Relaxed structures: P42/ncm AuBr(001) on F-43m BP(110)

5 cells of AuBr(001) on 6 of BP(110), with [2-10] along [001]; the film is strained by +2.6% and −3.2% in the plane and +0.6% along its normal. The learned potential PET-MAD placed the film on the substrate, for up to three pairs of terminations. DFT then relaxed up to 6 Å on each side of the interface, with the rest of the substrate held and the rest of the film rigid, and the same atoms of each slab alone.

The interface (30 Au, 84 B, 30 Br and 84 P atoms), relaxed in r2SCAN+rVV10:
228
Lattice="0 9.0539 0 -9.6031 0 0 0 0 56" pbc="T T F"
P -6.402 1.087 7.538
P -3.201 1.087 7.538
P 0.001 1.087 7.538
P -6.402 5.614 7.538
P -3.201 5.614 7.538
P 0.001 5.614 7.538
B -8.002 2.029 8.009
B -4.801 2.029 8.009
B -1.599 2.029 8.009
B -8.002 6.556 8.009
B -4.801 6.556 8.009
B -1.599 6.556 8.009
B -6.402 0.004 9.256
B -3.201 0.004 9.256
B 0 0.004 9.256
P -8.002 3.427 9.279
P -4.801 3.427 9.279
P -1.6 3.427 9.279
B -6.402 4.531 9.256
B -3.201 4.531 9.256
B 0 4.531 9.256
P -8.002 7.954 9.279
P -4.801 7.954 9.279
P -1.6 7.954 9.279
P -6.401 1.128 10.876
P -3.2 1.128 10.876
P 0.001 1.128 10.876
B -8.002 2.262 10.889
B -4.801 2.262 10.889
B -1.599 2.262 10.889
P -6.401 5.655 10.876
P -3.2 5.655 10.876
P 0.001 5.655 10.876
B -8.002 6.789 10.889
B -4.801 6.789 10.889
B -1.599 6.789 10.889
B -6.402 0 12.483
B -3.201 0 12.483
B 0 0 12.483
P -8.003 3.395 12.483
P -4.802 3.395 12.483
P -1.601 3.395 12.483
B -6.402 4.527 12.483
B -3.201 4.527 12.483
B 0 4.527 12.483
P -8.003 7.922 12.483
P -4.802 7.922 12.483
P -1.601 7.922 12.483
P -6.402 1.132 14.083
P -3.201 1.132 14.083
P 0 1.132 14.083
B -8.003 2.264 14.083
B -4.802 2.264 14.083
B -1.601 2.264 14.083
P -6.402 5.659 14.083
P -3.201 5.659 14.083
P 0 5.659 14.083
B -8.003 6.79 14.083
B -4.802 6.79 14.083
B -1.601 6.79 14.083
B -6.402 0 15.684
B -3.201 0 15.684
B 0 0 15.684
P -8.003 3.395 15.684
P -4.802 3.395 15.684
P -1.601 3.395 15.684
B -6.402 4.527 15.684
B -3.201 4.527 15.684
B 0 4.527 15.684
P -8.003 7.922 15.684
P -4.802 7.922 15.684
P -1.601 7.922 15.684
P -6.402 1.132 17.284
P -3.201 1.132 17.284
P 0 1.132 17.284
B -8.003 2.264 17.284
B -4.802 2.264 17.284
B -1.601 2.264 17.284
P -6.402 5.659 17.284
P -3.201 5.659 17.284
P 0 5.659 17.284
B -8.003 6.79 17.284
B -4.802 6.79 17.284
B -1.601 6.79 17.284
B -6.402 0 18.885
B -3.201 0 18.885
B 0 0 18.885
P -8.003 3.395 18.885
P -4.802 3.395 18.885
P -1.601 3.395 18.885
B -6.402 4.527 18.885
B -3.201 4.527 18.885
B 0 4.527 18.885
P -8.003 7.922 18.885
P -4.802 7.922 18.885
P -1.601 7.922 18.885
P -6.402 1.132 20.485
P -3.201 1.132 20.485
P 0 1.132 20.485
B -8.003 2.264 20.485
B -4.802 2.264 20.485
B -1.601 2.264 20.485
P -6.402 5.659 20.485
P -3.201 5.659 20.485
P 0 5.659 20.485
B -8.003 6.79 20.485
B -4.802 6.79 20.485
B -1.601 6.79 20.485
B -6.402 0 22.086
B -3.201 0 22.086
B 0 0 22.086
P -8.003 3.395 22.086
P -4.802 3.395 22.086
P -1.601 3.395 22.086
B -6.402 4.527 22.086
B -3.201 4.527 22.086
B 0 4.527 22.086
P -8.003 7.922 22.086
P -4.802 7.922 22.086
P -1.601 7.922 22.086
P -6.402 1.134 23.688
P -3.201 1.134 23.688
P -0.001 1.135 23.688
B -8.003 2.266 23.689
B -4.801 2.267 23.688
B -1.602 2.267 23.69
P -6.402 5.662 23.687
P -3.201 5.662 23.688
P 0 5.661 23.688
B -8.003 6.793 23.687
B -4.801 6.794 23.69
B -1.6 6.794 23.69
P -8.002 3.394 25.299
P -4.801 3.394 25.297
P -1.602 3.394 25.301
B -6.401 4.522 25.28
B -3.201 4.524 25.283
B -0.001 4.521 25.282
P -8.004 7.92 25.295
P -4.802 7.921 25.301
P -1.601 7.92 25.3
B -6.403 9.048 25.281
B -3.201 9.049 25.283
B -0.001 9.05 25.283
P -6.402 1.154 26.898
P -3.204 1.156 26.9
P -0.001 1.161 26.899
B -8.002 2.262 26.903
B -4.803 2.26 26.898
B -1.603 2.263 26.908
P -6.401 5.683 26.897
P -3.203 5.684 26.904
P -0.001 5.681 26.898
B -8.003 6.783 26.893
B -4.803 6.792 26.909
B -1.601 6.788 26.907
B -6.4 4.276 28.16
B -3.201 4.274 28.166
B -0.001 4.277 28.166
B -6.399 8.801 28.163
B -3.207 8.807 28.17
B -0.001 8.807 28.157
P -8 3.332 28.632
P -4.802 3.322 28.628
P -1.602 3.33 28.643
P -8.006 7.851 28.612
P -1.6 7.866 28.63
P -4.803 7.854 28.652
Br -3.646 0.871 31.737
Br -5.579 4.523 31.817
Br -1.71 6.252 31.79
Br -9.378 2.641 31.868
Br -7.471 8.136 31.897
Au -3.162 2.211 33.778
Au -6.025 3.156 33.845
Au -2.191 4.917 33.82
Au -5.075 5.866 33.837
Au -1.24 7.616 33.819
Au -4.095 8.571 33.776
Au -6.978 0.426 33.91
Au -0.285 1.295 33.877
Au -8.912 4.013 33.879
Au -7.954 6.759 33.901
Br -2.69 3.544 35.82
Br -4.554 7.24 35.824
Br -6.472 1.817 35.884
Br -8.441 5.376 35.889
Br -0.782 8.961 35.855
Br -3.626 0.861 38.164
Br -9.387 2.672 38.164
Br -5.546 4.483 38.164
Br -1.705 6.294 38.164
Br -7.467 8.105 38.164
Au -2.186 0.416 40.134
Au -5.065 1.322 40.13
Au -7.948 2.227 40.134
Au -1.224 3.133 40.13
Au -4.107 4.038 40.134
Au -6.986 4.943 40.13
Au -0.266 5.848 40.134
Au -3.145 6.754 40.13
Au -6.028 7.659 40.134
Au -8.907 8.565 40.13
Br -6.506 1.775 42.097
Br -2.665 3.586 42.097
Br -8.427 5.397 42.097
Br -4.585 7.208 42.097
Br -0.744 9.018 42.097
Br -3.626 0.867 44.415
Br -9.388 2.678 44.415
Br -5.547 4.489 44.415
Br -1.706 6.3 44.415
Br -7.468 8.11 44.415
Au -6.984 0.415 46.429
Au -0.264 1.312 46.43
Au -3.143 2.226 46.429
Au -6.025 3.123 46.43
Au -8.904 4.037 46.429
Au -2.184 4.934 46.43
Au -5.063 5.847 46.429
Au -7.946 6.745 46.43
Au -1.222 7.658 46.429
Au -4.105 8.555 46.43
Br -6.504 1.769 48.458
Br -2.663 3.58 48.458
Br -8.425 5.391 48.458
Br -4.583 7.202 48.458
Br -0.742 9.012 48.458

The strained slab of P42/ncm AuBr(001) alone (30 Au and 30 Br atoms), relaxed in r2SCAN+rVV10:
60
Lattice="0 9.0539 0 -9.6031 0 0 0 0 30.24" pbc="T T F"
Br -3.634 0.866 6.802
Br -9.396 2.678 6.802
Br -5.555 4.488 6.802
Br -1.713 6.298 6.802
Br -7.475 8.109 6.802
Au -6.987 0.409 8.827
Au -0.264 1.319 8.829
Au -3.147 2.22 8.827
Au -6.026 3.13 8.829
Au -8.909 4.03 8.827
Au -2.184 4.94 8.829
Au -5.067 5.841 8.827
Au -7.947 6.751 8.83
Au -1.226 7.652 8.827
Au -4.105 8.562 8.829
Br -6.504 1.768 10.844
Br -2.663 3.579 10.844
Br -8.426 5.39 10.844
Br -4.584 7.201 10.844
Br -0.743 9.012 10.844
Br -3.618 0.865 13.145
Br -9.38 2.675 13.145
Br -5.538 4.486 13.145
Br -1.697 6.297 13.145
Br -7.459 8.108 13.145
Au -2.179 0.419 15.115
Au -5.058 1.325 15.11
Au -7.94 2.23 15.115
Au -1.216 3.136 15.11
Au -4.099 4.041 15.115
Au -6.978 4.947 15.11
Au -0.258 5.851 15.115
Au -3.137 6.757 15.11
Au -6.02 7.662 15.115
Au -8.899 8.568 15.11
Br -6.498 1.778 17.078
Br -2.657 3.589 17.078
Br -8.419 5.4 17.078
Br -4.577 7.211 17.078
Br -0.736 9.021 17.078
Br -3.619 0.87 19.396
Br -9.38 2.681 19.396
Br -5.539 4.492 19.396
Br -1.698 6.303 19.396
Br -7.46 8.114 19.396
Au -6.976 0.418 21.409
Au -0.256 1.315 21.411
Au -3.135 2.229 21.409
Au -6.018 3.126 21.411
Au -8.897 4.04 21.409
Au -2.176 4.937 21.411
Au -5.055 5.851 21.409
Au -7.938 6.748 21.411
Au -1.214 7.661 21.409
Au -4.097 8.559 21.411
Br -6.496 1.772 23.438
Br -2.655 3.583 23.438
Br -8.417 5.394 23.438
Br -4.576 7.205 23.438
Br -0.734 9.016 23.438
